Relaxed surfaces of BTi3N2PtAu2 (P-3m1)

Miller indices refer to the conventional cell with roughly a = 3.0 Å, c = 28.7 Å. A slab's termination, or an adsorbate's site, needn't be the most stable one. Unless it was free, the lattice is the bulk crystal's, which may come from another functional.

A (0001) slab (4 Au, 2 B, 4 N, 2 Pt and 6 Ti atoms), relaxed in RPBE:
18
Lattice="2.9939 0 0 -1.4969 2.5928 0 0 0 41.6792" pbc="T T F"
Au 1.497 0.864 7.316
Au 0 0 9.743
Pt 0 1.729 12.162
Ti 1.497 0.864 14.246
N 0 0 15.42
Ti 0 1.729 16.654
N 1.497 0.864 17.904
Ti 0 0 19.192
B 0 1.729 20.798
B 1.497 0.864 20.881
Ti 0 0 22.487
N 0 1.729 23.775
Ti 1.497 0.864 25.025
N 0 0 26.259
Ti 0 1.729 27.434
Pt 1.497 0.864 29.518
Au 0 0 31.936
Au 0 1.729 34.364

A (0001) slab with F added as an adsorbate (12 Au, 6 B, 1 F, 12 N, 6 Pt and 18 Ti atoms), relaxed in RPBE with the first 48 atoms held:
55
Lattice="0 5.1856 0 -4.4908 2.5928 0 0 0 41.6792" pbc="T T F"
Au -1.497 0.864 6.066
Au -2.994 3.457 6.066
Au 0 3.457 6.066
Au 0 0 8.493
Au -1.497 2.593 8.493
Au -2.994 5.186 8.493
Pt -2.994 1.729 10.912
Pt 0 1.729 10.912
Pt -1.497 4.321 10.912
Ti -1.497 0.864 12.996
Ti -2.994 3.457 12.996
Ti 0 3.457 12.996
N 0 0 14.17
N -1.497 2.593 14.17
N -2.994 5.186 14.17
Ti -2.994 1.729 15.404
Ti 0 1.729 15.404
Ti -1.497 4.321 15.404
N -1.497 0.864 16.654
N -2.994 3.457 16.654
N 0 3.457 16.654
Ti 0 0 17.942
Ti -1.497 2.593 17.942
Ti -2.994 5.186 17.942
B -2.994 1.729 19.548
B 0 1.729 19.548
B -1.497 4.321 19.548
B -1.497 0.864 19.631
B -2.994 3.457 19.631
B 0 3.457 19.631
Ti 0 0 21.237
Ti -1.497 2.593 21.237
Ti -2.994 5.186 21.237
N -2.994 1.729 22.525
N 0 1.729 22.525
N -1.497 4.321 22.525
Ti -1.497 0.864 23.775
Ti -2.994 3.457 23.775
Ti 0 3.457 23.775
N 0 0 25.009
N -1.497 2.593 25.009
N -2.994 5.186 25.009
Ti -2.994 1.729 26.184
Ti 0 1.729 26.184
Ti -1.497 4.321 26.184
Pt -1.497 0.864 28.268
Pt -2.994 3.457 28.268
Pt 0 3.457 28.268
Au -0.014 0.008 30.678
Au -1.497 2.577 30.678
Au -2.98 5.194 30.678
Au -3.131 1.808 33.035
Au -1.497 4.163 33.035
Au -4.353 4.401 33.035
F -1.497 0.864 34.534

A (0001) slab with F added as an adsorbate (12 Au, 6 B, 1 F, 12 N, 6 Pt and 18 Ti atoms), relaxed in RPBE with the first 48 atoms held:
55
Lattice="0 5.1856 0 -4.4908 2.5928 0 0 0 41.6792" pbc="T T F"
Au -1.497 0.864 6.066
Au -2.994 3.457 6.066
Au 0 3.457 6.066
Au 0 0 8.493
Au -1.497 2.593 8.493
Au -2.994 5.186 8.493
Pt -2.994 1.729 10.912
Pt 0 1.729 10.912
Pt -1.497 4.321 10.912
Ti -1.497 0.864 12.996
Ti -2.994 3.457 12.996
Ti 0 3.457 12.996
N 0 0 14.17
N -1.497 2.593 14.17
N -2.994 5.186 14.17
Ti -2.994 1.729 15.404
Ti 0 1.729 15.404
Ti -1.497 4.321 15.404
N -1.497 0.864 16.654
N -2.994 3.457 16.654
N 0 3.457 16.654
Ti 0 0 17.942
Ti -1.497 2.593 17.942
Ti -2.994 5.186 17.942
B -2.994 1.729 19.548
B 0 1.729 19.548
B -1.497 4.321 19.548
B -1.497 0.864 19.631
B -2.994 3.457 19.631
B 0 3.457 19.631
Ti 0 0 21.237
Ti -1.497 2.593 21.237
Ti -2.994 5.186 21.237
N -2.994 1.729 22.525
N 0 1.729 22.525
N -1.497 4.321 22.525
Ti -1.497 0.864 23.775
Ti -2.994 3.457 23.775
Ti 0 3.457 23.775
N 0 0 25.009
N -1.497 2.593 25.009
N -2.994 5.186 25.009
Ti -2.994 1.729 26.184
Ti 0 1.729 26.184
Ti -1.497 4.321 26.184
Pt -1.497 0.864 28.268
Pt -2.994 3.457 28.268
Pt 0 3.457 28.268
Au 0 0 30.682
Au -1.497 2.593 30.679
Au -2.994 5.186 30.679
Au -2.921 1.686 33.048
Au 0 1.813 33.048
Au -1.57 4.279 33.048
F 0 0 34.665

A (0001) slab with F added as an adsorbate (12 Au, 6 B, 1 F, 12 N, 6 Pt and 18 Ti atoms), relaxed in RPBE with the first 48 atoms held:
55
Lattice="0 5.1856 0 -4.4908 2.5928 0 0 0 41.6792" pbc="T T F"
Au -1.497 0.864 6.066
Au -2.994 3.457 6.066
Au 0 3.457 6.066
Au 0 0 8.493
Au -1.497 2.593 8.493
Au -2.994 5.186 8.493
Pt -2.994 1.729 10.912
Pt 0 1.729 10.912
Pt -1.497 4.321 10.912
Ti -1.497 0.864 12.996
Ti -2.994 3.457 12.996
Ti 0 3.457 12.996
N 0 0 14.17
N -1.497 2.593 14.17
N -2.994 5.186 14.17
Ti -2.994 1.729 15.404
Ti 0 1.729 15.404
Ti -1.497 4.321 15.404
N -1.497 0.864 16.654
N -2.994 3.457 16.654
N 0 3.457 16.654
Ti 0 0 17.942
Ti -1.497 2.593 17.942
Ti -2.994 5.186 17.942
B -2.994 1.729 19.548
B 0 1.729 19.548
B -1.497 4.321 19.548
B -1.497 0.864 19.631
B -2.994 3.457 19.631
B 0 3.457 19.631
Ti 0 0 21.237
Ti -1.497 2.593 21.237
Ti -2.994 5.186 21.237
N -2.994 1.729 22.525
N 0 1.729 22.525
N -1.497 4.321 22.525
Ti -1.497 0.864 23.775
Ti -2.994 3.457 23.775
Ti 0 3.457 23.775
N 0 0 25.009
N -1.497 2.593 25.009
N -2.994 5.186 25.009
Ti -2.994 1.729 26.184
Ti 0 1.729 26.184
Ti -1.497 4.321 26.184
Pt -1.497 0.864 28.268
Pt -2.994 3.457 28.268
Pt 0 3.457 28.268
Au 0 0.025 30.687
Au -1.476 2.58 30.687
Au -3.015 5.173 30.687
Au -2.994 1.729 33.034
Au -1.497 4.321 33.034
Au 0 1.729 33.087
F 0 1.729 35.139
